Relaxed point defects in Tb3Si4Pt4 (Immm)

Each is one defect in a periodic cell, named by the atoms that it adds and removes. Nearby atoms may have rearranged, and its site needn't be the most stable one. Unless it was free, the lattice is the bulk crystal's, which may come from another functional.

One Tb vacancy (Pt20Si20Tb14), relaxed in r2SCAN:
54
Lattice="-6.2133 3.4794 -6.7623 -6.2133 3.4794 6.7623 -4.1422 13.9177 0" pbc="T T T"
Tb -6.255 3.506 -6.642
Tb -6.235 6.975 -5.096
Tb -10.371 13.892 -5.079
Pt -8.275 4.885 -4.454
Pt -8.299 9.02 -4.444
Pt -8.282 11.832 -4.444
Pt -8.292 15.985 -4.425
Si -10.365 10.43 -3.778
Si -6.213 10.438 -3.769
Si -6.014 3.488 -3.522
Si -8.289 6.937 -2.979
Si -8.281 13.907 -3.03
Pt -6.22 5.576 -2.301
Pt -10.353 8.361 -2.326
Pt -6.205 8.376 -2.334
Pt -10.36 12.505 -2.335
Pt -6.221 12.501 -2.334
Pt -10.347 15.315 -2.308
Tb -8.291 10.426 -1.686
Tb -12.435 17.408 -1.698
Si -2.115 2.255 -0.045
Si -6.169 4.704 -0.045
Si -2.106 4.711 -0.047
Tb -4.139 6.936 -0.043
Si -10.353 9.164 0.015
Si -6.218 9.17 -0.006
Si -10.35 11.702 -0.003
Si -6.209 11.707 -0.006
Tb -12.427 13.918 0.002
Tb -8.287 13.94 -0.043
Si -14.503 16.134 -0.003
Si -10.321 16.165 -0.047
Si -14.5 18.672 0.015
Tb -8.243 6.933 0.12
Tb -4.142 3.479 1.647
Tb -8.269 10.464 1.683
Tb -12.405 17.381 1.667
Pt -6.223 5.553 2.308
Pt -10.348 8.371 2.337
Pt -6.219 8.357 2.319
Pt -10.358 12.524 2.318
Pt -6.207 12.519 2.319
Pt -10.341 15.336 2.318
Si -8.275 13.926 2.984
Si -8.483 6.95 3.24
Si -10.359 10.449 3.733
Si -6.209 3.501 3.783
Si -6.213 10.438 3.777
Pt -8.28 11.851 4.428
Pt -8.287 15.995 4.436
Pt -8.277 4.863 4.461
Pt -8.293 9.041 4.454
Tb -6.205 6.948 5.064
Tb -10.349 13.93 5.076
